Relaxed crystal structures

Hf5ZrN4 (C2/m), relaxed in r2SCAN:
{"group": "C2/m", "cell": {"a": 13.781, "b": 3.229, "c": 6.48, "beta": 103.81}, "sites": [["Hf", "2a", 0, 0, 0], ["Hf", "4i", 0.3296, 0, 0.1755], ["Hf", "4i", 0.3351, 0, 0.6572], ["Zr", "2c", 0, 0, 0.5], ["N", "4i", 0.1681, 0, 0.5821], ["N", "4i", 0.4963, 0, 0.2441]]}

Hf3PN (Cmcm), relaxed in r2SCAN:
{"group": "Cmcm", "cell": {"a": 3.375, "b": 10.967, "c": 8.293}, "sites": [["Hf", "4c", 0, 0.0629, 0.25], ["Hf", "8f", 0, 0.3639, 0.0586], ["P", "4c", 0, 0.7425, 0.25], ["N", "4a", 0, 0, 0]]}

Hf3P2 (Pnma), relaxed in r2SCAN:
{"group": "Pnma", "cell": {"a": 10.174, "b": 3.583, "c": 9.823}, "sites": [["Hf", "4c", 0.0454, 0.25, 0.1269], ["Hf", "4c", 0.216, 0.25, 0.7983], ["Hf", "4c", 0.3745, 0.25, 0.0659], ["P", "4c", 0.307, 0.25, 0.5015], ["P", "4c", 0.4724, 0.25, 0.8222]]}

Hf3ZrO (R-3), relaxed in r2SCAN:
{"group": "R-3", "cell": {"a": 11.197, "c": 15.315}, "sites": [["Hf", "18f", 0.1657, -0.0003, 0.0838], ["Zr", "18f", 0.6694, 0.001, 0.0857], ["Hf", "18f", 0.5044, 0.1669, 0.0815], ["Hf", "18f", 0.1649, 0.5039, 0.0833], ["O", "9e", 0.5, 0, 0], ["O", "3b", 0, 0, 0.5], ["O", "6c", 0, 0, 0.1678]]}

Hf2ZrN2 (R-3m), relaxed in LDA:
{"group": "R-3m", "cell": {"a": 3.19, "c": 22.976}, "sites": [["Hf", "6c", 0, 0, 0.2216], ["Zr", "3a", 0, 0, 0], ["N", "6c", 0, 0, 0.3913]]}
